Relaxed structures from a DFT study of Co on Zn's site at the intrinsic stacking fault on (111) in ZnSe (F-43m)

They can include metastable forms and reference structures, such as a clean host or a free molecule. Learned potentials proposed many of the starting structures, and made any amorphous part.

A guest at one site (CoSe96Zn95, net moment 3 μB), relaxed in r2SCAN:
192
Lattice="12.0207 -6.9402 0 0 13.8803 0 0 0 26.1967" pbc="T T T"
Se 6.01 -3.47 2.439
Se 10.017 -3.47 2.44
Se 0.003 0.001 2.435
Se 4.005 0.001 2.435
Se 8.014 0 2.439
Se 2.004 3.468 2.435
Se 6.011 3.47 2.44
Se 10.018 3.47 2.439
Se 0 6.94 2.439
Se 4.008 6.94 2.439
Se 8.015 6.941 2.439
Se 2.004 10.41 2.44
Zn 8.014 -4.626 3.258
Zn 2.004 -1.156 3.256
Zn 6.009 -1.156 3.255
Zn 10.017 -1.157 3.258
Zn 0.001 2.313 3.256
Zn 4.007 2.313 3.256
Zn 8.015 2.314 3.258
Zn 2.004 5.782 3.255
Zn 6.011 5.784 3.258
Zn 10.019 5.784 3.255
Zn 0.001 9.253 3.258
Zn 4.007 9.253 3.258
Se 8.014 -4.627 5.712
Se 2.004 -1.157 5.711
Se 6.01 -1.156 5.71
Se 10.017 -1.157 5.712
Se 0.001 2.313 5.71
Se 4.007 2.313 5.71
Se 8.015 2.314 5.712
Se 2.004 5.782 5.709
Se 6.011 5.784 5.712
Se 10.019 5.784 5.71
Se 0 9.253 5.712
Se 4.007 9.253 5.712
Zn 10.018 -5.783 6.529
Zn 4.007 -2.313 6.529
Zn 8.013 -2.313 6.529
Zn 2.004 1.157 6.529
Zn 6.011 1.157 6.529
Zn 10.018 1.157 6.53
Zn 0 4.627 6.529
Zn 4.007 4.627 6.529
Zn 8.015 4.627 6.529
Zn 2.004 8.096 6.529
Zn 6.011 8.097 6.53
Zn 0.001 11.567 6.529
Se 10.018 -5.784 8.983
Se 4.007 -2.313 8.983
Se 8.014 -2.313 8.983
Se 2.004 1.157 8.983
Se 6.011 1.157 8.983
Se 10.018 1.157 8.984
Se 0 4.627 8.983
Se 4.007 4.627 8.983
Se 8.015 4.627 8.983
Se 2.004 8.096 8.983
Se 6.011 8.097 8.984
Se 0 11.567 8.983
Zn 6.011 -3.47 9.807
Zn 10.018 -3.47 9.806
Zn 0.001 0 9.806
Zn 4.007 0 9.807
Zn 8.014 0 9.807
Zn 2.004 3.47 9.806
Zn 6.011 3.47 9.806
Zn 10.018 3.47 9.807
Zn 0.001 6.94 9.807
Zn 4.007 6.94 9.807
Zn 8.014 6.94 9.807
Zn 2.004 10.41 9.806
Se 6.011 -3.47 12.266
Se 10.018 -3.47 12.266
Se 0 0 12.266
Se 4.007 0 12.266
Se 8.014 0 12.266
Se 2.004 3.47 12.266
Se 6.011 3.47 12.266
Se 10.017 3.47 12.266
Se 0.001 6.94 12.266
Se 4.007 6.94 12.266
Se 8.014 6.94 12.266
Se 2.004 10.41 12.266
Zn 10.018 -5.783 13.092
Zn 4.007 -2.313 13.092
Zn 8.015 -2.314 13.092
Zn 2.004 1.157 13.091
Zn 6.011 1.157 13.092
Zn 10.018 1.157 13.091
Zn 0 4.627 13.092
Zn 4.007 4.627 13.092
Zn 8.014 4.626 13.092
Zn 2.004 8.097 13.092
Zn 6.011 8.097 13.091
Zn 0 11.567 13.092
Se 10.018 1.157 15.55
Se 6.011 8.097 15.55
Se 10.018 -5.784 15.551
Se 4.008 -2.313 15.551
Se 8.016 -2.314 15.551
Se 2.004 1.157 15.55
Se 6.011 1.156 15.551
Se 0.001 4.627 15.551
Se 4.007 4.627 15.551
Se 8.013 4.626 15.551
Se 2.004 8.099 15.552
Se 0 11.567 15.551
Zn 6.011 -3.47 16.37
Zn 10.02 -3.471 16.373
Zn 0.001 0 16.371
Zn 4.007 0 16.371
Zn 8.015 0 16.37
Zn 2.004 3.47 16.371
Zn 6.009 3.469 16.373
Zn 10.017 3.47 16.37
Zn 0.001 6.941 16.37
Zn 4.007 6.941 16.37
Zn 8.014 6.94 16.37
Zn 2.004 10.412 16.373
Se 6.012 -3.47 18.823
Se 10.021 -3.472 18.827
Se 0.001 0 18.824
Se 4.007 0 18.824
Se 8.015 -0.001 18.823
Se 2.004 3.47 18.824
Se 6.007 3.468 18.827
Se 10.017 3.47 18.823
Se 0.001 6.941 18.823
Se 4.007 6.941 18.823
Se 8.013 6.939 18.823
Se 2.004 10.414 18.827
Zn 8.015 -4.627 19.641
Zn 2.004 -1.153 19.648
Zn 6.011 -1.157 19.641
Zn 10.019 -1.157 19.641
Zn 0.004 2.312 19.648
Zn 4.004 2.311 19.648
Zn 8.013 2.313 19.641
Zn 2.004 5.784 19.641
Zn 6.01 5.783 19.641
Zn 10.018 5.783 19.641
Zn 0 9.255 19.641
Zn 4.008 9.255 19.641
Se 8.018 -4.628 22.095
Se 6.011 -1.157 22.094
Se 10.021 -1.159 22.095
Se 2.004 -1.126 22.105
Se 0.027 2.298 22.105
Se 3.981 2.298 22.105
Se 8.01 2.312 22.095
Se 2.004 5.784 22.094
Se 6.008 5.781 22.095
Se 10.018 5.783 22.094
Se 0.001 9.258 22.095
Se 4.007 9.258 22.095
Zn 10.026 -5.782 22.91
Zn 4.002 -2.307 22.911
Zn 8.015 -2.314 22.911
Co 2.004 1.157 22.911
Zn 6.003 1.158 22.911
Zn 10.018 1.157 22.911
Zn 0.003 4.619 22.91
Zn 4.004 4.62 22.911
Zn 8.014 4.627 22.911
Zn 2.004 8.097 22.912
Zn 6.011 8.097 22.911
Zn 0.005 11.573 22.911
Se 2.004 1.157 25.332
Se 10.019 -5.783 25.365
Se 4.007 -2.313 25.365
Se 8.014 -2.313 25.365
Se 6.01 1.157 25.365
Se 10.018 1.157 25.365
Se 0.001 4.626 25.365
Se 4.007 4.626 25.365
Se 8.014 4.627 25.365
Se 2.004 8.097 25.365
Se 6.011 8.097 25.365
Se 0.001 11.568 25.365
Zn 6.01 -3.47 26.182
Zn 10.018 -3.47 26.183
Zn 0.006 0.003 26.177
Zn 4.002 0.003 26.177
Zn 8.013 0 26.182
Zn 2.004 3.464 26.176
Zn 6.011 3.47 26.182
Zn 10.018 3.471 26.182
Zn 0.001 6.939 26.182
Zn 4.007 6.939 26.182
Zn 8.015 6.941 26.182
Zn 2.004 10.411 26.183

A guest at one site (CoSe96Zn95, net moment 3 μB), relaxed in r2SCAN:
192
Lattice="12.0207 -6.9402 0 0 13.8803 0 0 0 26.1967" pbc="T T T"
Se 6.011 -3.47 2.441
Se 10.017 -3.47 2.441
Se 0 0 2.441
Se 4.007 0 2.441
Se 8.014 0 2.441
Se 2.003 3.47 2.441
Se 6.011 3.47 2.441
Se 10.017 3.47 2.441
Se 0 6.94 2.441
Se 4.007 6.94 2.441
Se 8.014 6.94 2.441
Se 2.003 10.41 2.441
Zn 8.014 -4.627 3.26
Zn 2.003 -1.157 3.258
Zn 6.01 -1.157 3.259
Zn 10.018 -1.157 3.26
Zn 0 2.314 3.258
Zn 4.007 2.314 3.258
Zn 8.014 2.313 3.26
Zn 2.004 5.783 3.259
Zn 6.01 5.783 3.259
Zn 10.017 5.783 3.259
Zn 0 9.254 3.26
Zn 4.007 9.254 3.26
Se 8.014 -4.627 5.714
Se 2.004 -1.157 5.712
Se 6.01 -1.157 5.713
Se 10.018 -1.157 5.714
Se 0 2.313 5.712
Se 4.007 2.313 5.712
Se 8.013 2.313 5.714
Se 2.004 5.783 5.713
Se 6.01 5.783 5.714
Se 10.017 5.783 5.713
Se 0 9.254 5.714
Se 4.007 9.254 5.714
Zn 10.018 -5.784 6.532
Zn 4.007 -2.312 6.532
Zn 8.014 -2.314 6.531
Zn 2.004 1.157 6.529
Zn 6.01 1.156 6.532
Zn 10.017 1.157 6.531
Zn 0.001 4.626 6.532
Zn 4.006 4.626 6.532
Zn 8.014 4.627 6.531
Zn 2.004 8.097 6.531
Zn 6.01 8.097 6.531
Zn 0 11.568 6.532
Se 10.019 -5.784 8.987
Se 4.007 -2.311 8.987
Se 8.014 -2.314 8.985
Se 2.004 1.157 8.981
Se 6.009 1.156 8.987
Se 10.017 1.157 8.986
Se 0.002 4.626 8.987
Se 4.005 4.626 8.987
Se 8.014 4.627 8.984
Se 2.004 8.097 8.985
Se 6.011 8.097 8.986
Se 0 11.569 8.987
Zn 6.01 -3.47 9.808
Zn 10.017 -3.47 9.808
Zn 0.003 0.002 9.814
Zn 4.005 0.001 9.814
Zn 8.013 0 9.808
Zn 2.004 3.467 9.814
Zn 6.011 3.47 9.808
Zn 10.018 3.471 9.808
Zn 0 6.939 9.808
Zn 4.007 6.94 9.808
Zn 8.015 6.94 9.808
Zn 2.004 10.41 9.807
Se 6.007 -3.467 12.267
Se 10.017 -3.47 12.266
Se 0.024 0.013 12.275
Se 3.984 0.013 12.275
Se 8.01 0.001 12.267
Se 2.004 3.443 12.275
Se 6.011 3.47 12.266
Se 10.021 3.473 12.267
Se 0.001 6.936 12.267
Se 4.006 6.936 12.267
Se 8.018 6.942 12.267
Se 2.004 10.409 12.266
Zn 10.024 -5.784 13.091
Zn 4.004 -2.308 13.091
Zn 8.013 -2.313 13.092
Co 2.004 1.157 13.078
Zn 6.004 1.157 13.091
Zn 10.017 1.157 13.091
Zn 0.004 4.621 13.091
Zn 4.004 4.621 13.091
Zn 8.015 4.627 13.092
Zn 2.003 8.096 13.092
Zn 6.01 8.097 13.091
Zn 0.004 11.573 13.091
Se 10.018 -5.784 15.549
Se 4.007 -2.313 15.549
Se 8.014 -2.314 15.55
Se 2.004 1.157 15.513
Se 6.009 1.156 15.549
Se 10.017 1.157 15.549
Se 0.001 4.626 15.549
Se 4.006 4.626 15.549
Se 8.014 4.627 15.55
Se 2.004 8.097 15.55
Se 6.01 8.097 15.549
Se 0 11.568 15.549
Zn 6.01 -3.47 16.368
Zn 10.018 -3.471 16.368
Zn 0.008 0.004 16.363
Zn 4 0.004 16.363
Zn 8.013 0 16.368
Zn 2.004 3.461 16.363
Zn 6.01 3.47 16.368
Zn 10.018 3.47 16.368
Zn 0 6.939 16.368
Zn 4.007 6.939 16.368
Zn 8.015 6.94 16.368
Zn 2.003 10.411 16.368
Se 6.01 -3.47 18.821
Se 10.017 -3.47 18.822
Se 0.002 0.001 18.817
Se 4.005 0.001 18.817
Se 8.013 0 18.822
Se 2.003 3.467 18.817
Se 6.01 3.47 18.822
Se 10.018 3.47 18.821
Se 0 6.94 18.821
Se 4.007 6.94 18.821
Se 8.014 6.94 18.821
Se 2.003 10.41 18.822
Zn 8.014 -4.626 19.639
Zn 2.004 -1.156 19.638
Zn 6.009 -1.156 19.636
Zn 10.017 -1.157 19.639
Zn 0 2.313 19.638
Zn 4.007 2.313 19.638
Zn 8.014 2.314 19.639
Zn 2.003 5.781 19.636
Zn 6.011 5.783 19.639
Zn 10.019 5.784 19.636
Zn 0 9.253 19.639
Zn 4.007 9.253 19.639
Se 8.014 -4.627 22.093
Se 2.003 -1.157 22.093
Se 6.009 -1.156 22.091
Se 10.017 -1.157 22.093
Se 0 2.313 22.093
Se 4.007 2.313 22.093
Se 8.014 2.314 22.093
Se 2.003 5.782 22.091
Se 6.011 5.783 22.093
Se 10.018 5.784 22.091
Se 0 9.253 22.093
Se 4.007 9.253 22.093
Zn 10.017 -5.783 22.911
Zn 4.007 -2.313 22.911
Zn 8.013 -2.313 22.911
Zn 2.003 1.157 22.911
Zn 6.01 1.157 22.911
Zn 10.017 1.157 22.912
Zn 0 4.627 22.911
Zn 4.007 4.627 22.911
Zn 8.015 4.627 22.911
Zn 2.003 8.096 22.911
Zn 6.01 8.097 22.912
Zn 0 11.567 22.911
Se 10.017 -5.784 25.365
Se 4.007 -2.314 25.365
Se 8.013 -2.313 25.365
Se 2.003 1.157 25.365
Se 6.01 1.157 25.365
Se 10.017 1.157 25.366
Se 0 4.627 25.365
Se 4.007 4.627 25.365
Se 8.014 4.627 25.365
Se 2.003 8.096 25.365
Se 6.01 8.097 25.366
Se 0 11.567 25.365
Zn 6.01 -3.47 26.184
Zn 10.017 -3.47 26.183
Zn 0 0 26.183
Zn 4.007 0 26.183
Zn 8.014 0 26.184
Zn 2.003 3.47 26.183
Zn 6.011 3.47 26.183
Zn 10.017 3.47 26.184
Zn 0 6.94 26.184
Zn 4.007 6.94 26.184
Zn 8.014 6.94 26.184
Zn 2.003 10.41 26.183

A guest at one site (CoSe96Zn95, net moment 3 μB), relaxed in r2SCAN:
192
Lattice="12.0207 -6.9402 0 0 13.8803 0 0 0 26.1967" pbc="T T T"
Se 6.012 -3.471 2.443
Se 10.018 -3.47 2.442
Se 0 0 2.442
Se 4.007 0 2.442
Se 8.014 0 2.441
Se 2.004 3.47 2.442
Se 6.009 3.469 2.443
Se 10.017 3.47 2.442
Se 0 6.942 2.443
Se 4.007 6.94 2.441
Se 8.014 6.94 2.442
Se 2.004 10.41 2.442
Zn 8.016 -4.628 3.262
Zn 2.004 -1.157 3.26
Zn 6.011 -1.157 3.259
Zn 10.018 -1.156 3.259
Zn 0 2.313 3.26
Zn 4.006 2.312 3.262
Zn 8.014 2.313 3.259
Zn 2.004 5.784 3.259
Zn 6.01 5.783 3.259
Zn 10.018 5.783 3.26
Zn 0 9.255 3.262
Zn 4.008 9.253 3.259
Se 8.017 -4.629 5.717
Se 2.004 -1.157 5.714
Se 6.012 -1.158 5.713
Se 10.018 -1.156 5.713
Se 0 2.313 5.714
Se 4.004 2.312 5.717
Se 8.013 2.313 5.713
Se 2.004 5.784 5.713
Se 6.01 5.783 5.713
Se 10.018 5.783 5.714
Se 0 9.257 5.717
Se 4.008 9.253 5.713
Zn 10.02 -5.785 6.538
Zn 4.007 -2.313 6.53
Zn 8.015 -2.314 6.531
Zn 2.001 1.155 6.538
Zn 6.01 1.156 6.531
Zn 10.017 1.158 6.531
Zn 0 4.627 6.53
Zn 4.006 4.626 6.531
Zn 8.014 4.627 6.53
Zn 2.004 8.098 6.531
Zn 6.012 8.096 6.531
Zn 0 11.57 6.538
Se 10.043 -5.798 8.994
Se 4.008 -2.314 8.984
Se 8.018 -2.316 8.985
Se 1.979 1.142 8.994
Se 6.007 1.155 8.985
Se 10.018 1.161 8.985
Se 0 4.627 8.984
Se 4.004 4.624 8.985
Se 8.014 4.626 8.984
Se 2.003 8.101 8.985
Se 6.015 8.095 8.985
Se 0 11.596 8.994
Zn 6.012 -3.471 9.807
Zn 10.021 -3.477 9.806
Co 0.001 0 9.799
Zn 4 0 9.806
Zn 8.014 0 9.807
Zn 2 3.463 9.806
Zn 6.01 3.47 9.807
Zn 10.022 3.476 9.806
Zn 0 6.941 9.807
Zn 4.007 6.94 9.807
Zn 8.022 6.94 9.806
Zn 2 10.417 9.806
Se 0 0 12.232
Se 6.01 -3.47 12.266
Se 10.018 -3.471 12.265
Se 4.006 0 12.265
Se 8.014 0 12.266
Se 2.004 3.469 12.265
Se 6.011 3.47 12.266
Se 10.018 3.47 12.265
Se 0 6.94 12.266
Se 4.007 6.94 12.266
Se 8.015 6.94 12.265
Se 2.003 10.411 12.265
Zn 10.024 -5.787 13.086
Zn 4.006 -2.313 13.089
Zn 8.014 -2.314 13.09
Zn 1.997 1.153 13.086
Zn 6.01 1.156 13.09
Zn 10.018 1.157 13.09
Zn 0 4.626 13.089
Zn 4.007 4.626 13.09
Zn 8.015 4.627 13.089
Zn 2.003 8.097 13.09
Zn 6.011 8.097 13.09
Zn 0 11.574 13.086
Se 10.02 -5.785 15.545
Se 4.007 -2.314 15.548
Se 8.014 -2.314 15.549
Se 2.002 1.155 15.545
Se 6.01 1.156 15.549
Se 10.018 1.157 15.549
Se 0 4.627 15.548
Se 4.007 4.626 15.549
Se 8.014 4.626 15.548
Se 2.004 8.097 15.549
Se 6.011 8.097 15.549
Se 0 11.569 15.545
Zn 6.011 -3.47 16.368
Zn 10.018 -3.471 16.367
Zn 0 0 16.37
Zn 4.006 0 16.367
Zn 8.014 0 16.369
Zn 2.003 3.469 16.367
Zn 6.011 3.47 16.368
Zn 10.018 3.471 16.367
Zn 0 6.94 16.368
Zn 4.007 6.94 16.369
Zn 8.015 6.94 16.367
Zn 2.003 10.411 16.367
Se 6.011 -3.47 18.822
Se 10.018 -3.471 18.821
Se 0 0 18.822
Se 4.007 0 18.821
Se 8.014 0 18.822
Se 2.004 3.469 18.821
Se 6.011 3.47 18.822
Se 10.018 3.47 18.821
Se 0 6.94 18.822
Se 4.007 6.94 18.822
Se 8.015 6.94 18.821
Se 2.003 10.41 18.821
Zn 8.014 -4.627 19.639
Zn 2.004 -1.157 19.64
Zn 6.01 -1.157 19.639
Zn 10.018 -1.157 19.639
Zn 0 2.313 19.64
Zn 4.007 2.313 19.639
Zn 8.015 2.313 19.639
Zn 2.004 5.783 19.639
Zn 6.011 5.784 19.639
Zn 10.017 5.783 19.64
Zn 0 9.253 19.639
Zn 4.007 9.254 19.639
Se 8.014 -4.627 22.094
Se 2.004 -1.157 22.094
Se 6.01 -1.157 22.094
Se 10.018 -1.157 22.094
Se 0 2.313 22.094
Se 4.007 2.313 22.094
Se 8.014 2.313 22.094
Se 2.004 5.783 22.094
Se 6.011 5.783 22.094
Se 10.017 5.783 22.094
Se 0 9.253 22.094
Se 4.007 9.253 22.094
Zn 10.018 -5.784 22.912
Zn 4.007 -2.314 22.912
Zn 8.014 -2.314 22.912
Zn 2.004 1.157 22.912
Zn 6.011 1.157 22.912
Zn 10.018 1.156 22.912
Zn 0 4.627 22.912
Zn 4.007 4.627 22.912
Zn 8.014 4.627 22.912
Zn 2.004 8.097 22.912
Zn 6.011 8.097 22.912
Zn 0 11.567 22.912
Se 10.018 -5.784 25.366
Se 4.008 -2.314 25.367
Se 8.014 -2.314 25.366
Se 2.004 1.157 25.366
Se 6.011 1.157 25.366
Se 10.018 1.157 25.366
Se 0 4.627 25.367
Se 4.007 4.626 25.366
Se 8.014 4.626 25.367
Se 2.004 8.097 25.366
Se 6.011 8.097 25.366
Se 0 11.567 25.366
Zn 6.011 -3.471 26.185
Zn 10.018 -3.47 26.184
Zn 0 0 26.184
Zn 4.007 0 26.184
Zn 8.014 0 26.184
Zn 2.004 3.47 26.184
Zn 6.01 3.47 26.185
Zn 10.018 3.47 26.184
Zn 0 6.941 26.185
Zn 4.007 6.94 26.184
Zn 8.014 6.94 26.184
Zn 2.004 10.41 26.184

A guest at one site (CoSe96Zn95, net moment 3 μB), relaxed in r2SCAN:
192
Lattice="12.0207 -6.9402 0 0 13.8803 0 0 0 26.1967" pbc="T T T"
Se 6.01 -3.47 2.44
Se 10.018 -3.47 2.44
Se 0 0 2.44
Se 4.007 0 2.44
Se 8.014 0 2.441
Se 2.004 3.47 2.44
Se 6.011 3.47 2.44
Se 10.018 3.47 2.44
Se 0 6.939 2.44
Se 4.007 6.94 2.441
Se 8.014 6.94 2.44
Se 2.004 10.41 2.44
Zn 8.014 -4.627 3.258
Zn 2.004 -1.157 3.258
Zn 6.011 -1.157 3.259
Zn 10.018 -1.157 3.259
Zn 0 2.313 3.258
Zn 4.008 2.313 3.258
Zn 8.014 2.313 3.259
Zn 2.004 5.783 3.259
Zn 6.011 5.783 3.259
Zn 10.018 5.783 3.258
Zn 0 9.253 3.258
Zn 4.007 9.254 3.259
Se 8.014 -4.627 5.712
Se 2.004 -1.157 5.712
Se 6.011 -1.157 5.713
Se 10.018 -1.157 5.713
Se 0 2.313 5.712
Se 4.008 2.313 5.712
Se 8.014 2.313 5.713
Se 2.004 5.783 5.713
Se 6.011 5.783 5.713
Se 10.018 5.783 5.712
Se 0 9.253 5.712
Se 4.007 9.254 5.713
Zn 10.017 -5.783 6.53
Zn 4.007 -2.313 6.531
Zn 8.014 -2.314 6.531
Zn 2.004 1.157 6.53
Zn 6.011 1.156 6.531
Zn 10.018 1.157 6.531
Zn 0 4.626 6.531
Zn 4.007 4.627 6.531
Zn 8.015 4.627 6.531
Zn 2.004 8.097 6.531
Zn 6.011 8.097 6.531
Zn 0 11.566 6.53
Se 10.017 -5.784 8.983
Se 4.007 -2.313 8.986
Se 8.015 -2.314 8.985
Se 2.004 1.157 8.983
Se 6.01 1.156 8.985
Se 10.018 1.157 8.985
Se 0 4.626 8.986
Se 4.007 4.626 8.985
Se 8.015 4.627 8.986
Se 2.004 8.097 8.985
Se 6.011 8.096 8.985
Se 0 11.567 8.983
Zn 6.011 -3.47 9.808
Zn 10.018 -3.471 9.809
Zn 0 0 9.805
Zn 4.006 0 9.809
Zn 8.014 0 9.808
Zn 2.004 3.469 9.809
Zn 6.011 3.47 9.808
Zn 10.019 3.471 9.809
Zn 0 6.94 9.808
Zn 4.007 6.94 9.808
Zn 8.015 6.94 9.809
Zn 2.003 10.411 9.809
Se 6.011 -3.47 12.267
Se 10.018 -3.473 12.269
Se 0.001 0 12.263
Se 4.005 0.001 12.269
Se 8.014 0 12.268
Se 2.004 3.468 12.269
Se 6.011 3.47 12.267
Se 10.02 3.471 12.269
Se 0 6.94 12.267
Se 4.007 6.94 12.268
Se 8.016 6.941 12.269
Se 2.002 10.411 12.269
Zn 10.021 -5.786 13.099
Zn 4.007 -2.314 13.092
Zn 8.015 -2.314 13.092
Zn 2.001 1.155 13.099
Zn 6.01 1.156 13.092
Zn 10.018 1.157 13.092
Zn 0 4.626 13.092
Zn 4.007 4.626 13.092
Zn 8.014 4.627 13.092
Zn 2.003 8.097 13.092
Zn 6.012 8.097 13.092
Zn 0 11.57 13.099
Se 10.042 -5.798 15.56
Se 4.007 -2.314 15.55
Se 8.017 -2.316 15.55
Se 1.979 1.142 15.56
Se 6.007 1.155 15.551
Se 10.019 1.16 15.551
Se 0 4.627 15.55
Se 4.004 4.624 15.55
Se 8.014 4.626 15.55
Se 2.003 8.101 15.55
Se 6.015 8.095 15.551
Se 0 11.595 15.56
Zn 6.011 -3.47 16.37
Zn 10.02 -3.477 16.369
Co 0.001 0 16.365
Zn 4 0.001 16.369
Zn 8.014 0 16.369
Zn 2.001 3.463 16.369
Zn 6.01 3.47 16.37
Zn 10.022 3.476 16.369
Zn 0 6.94 16.37
Zn 4.007 6.94 16.369
Zn 8.021 6.941 16.369
Zn 1.999 10.416 16.369
Se 6.011 -3.47 18.822
Se 10.018 -3.471 18.822
Se 0 0 18.787
Se 4.006 0 18.822
Se 8.014 0 18.822
Se 2.004 3.469 18.822
Se 6.011 3.47 18.822
Se 10.018 3.47 18.822
Se 0 6.94 18.822
Se 4.007 6.94 18.822
Se 8.015 6.94 18.822
Se 2.003 10.411 18.822
Zn 8.015 -4.627 19.639
Zn 1.998 -1.153 19.633
Zn 6.01 -1.157 19.639
Zn 10.018 -1.158 19.639
Zn 0 2.306 19.633
Zn 4.007 2.313 19.639
Zn 8.015 2.314 19.639
Zn 2.004 5.782 19.639
Zn 6.012 5.784 19.639
Zn 10.024 5.787 19.633
Zn 0 9.253 19.639
Zn 4.007 9.254 19.639
Se 8.014 -4.627 22.094
Se 2.002 -1.156 22.088
Se 6.01 -1.156 22.093
Se 10.017 -1.157 22.093
Se 0 2.311 22.088
Se 4.008 2.313 22.094
Se 8.015 2.313 22.093
Se 2.004 5.783 22.093
Se 6.011 5.784 22.093
Se 10.02 5.785 22.088
Se 0 9.253 22.094
Se 4.007 9.253 22.093
Zn 10.018 -5.784 22.91
Zn 4.005 -2.313 22.908
Zn 8.014 -2.313 22.911
Zn 2.004 1.156 22.91
Zn 6.011 1.157 22.911
Zn 10.018 1.156 22.911
Zn 0 4.624 22.908
Zn 4.008 4.627 22.911
Zn 8.016 4.628 22.908
Zn 2.004 8.096 22.911
Zn 6.01 8.097 22.911
Zn 0 11.567 22.91
Se 10.018 -5.784 25.364
Se 4.006 -2.313 25.363
Se 8.014 -2.313 25.365
Se 2.004 1.156 25.364
Se 6.011 1.157 25.365
Se 10.018 1.156 25.365
Se 0 4.625 25.363
Se 4.008 4.627 25.365
Se 8.015 4.627 25.363
Se 2.004 8.096 25.365
Se 6.01 8.097 25.365
Se 0 11.567 25.364
Zn 6.01 -3.47 26.182
Zn 10.018 -3.47 26.182
Zn 0 0 26.182
Zn 4.007 0 26.182
Zn 8.014 0 26.184
Zn 2.004 3.47 26.182
Zn 6.012 3.471 26.182
Zn 10.018 3.47 26.182
Zn 0 6.939 26.182
Zn 4.007 6.94 26.184
Zn 8.014 6.94 26.182
Zn 2.004 10.41 26.182
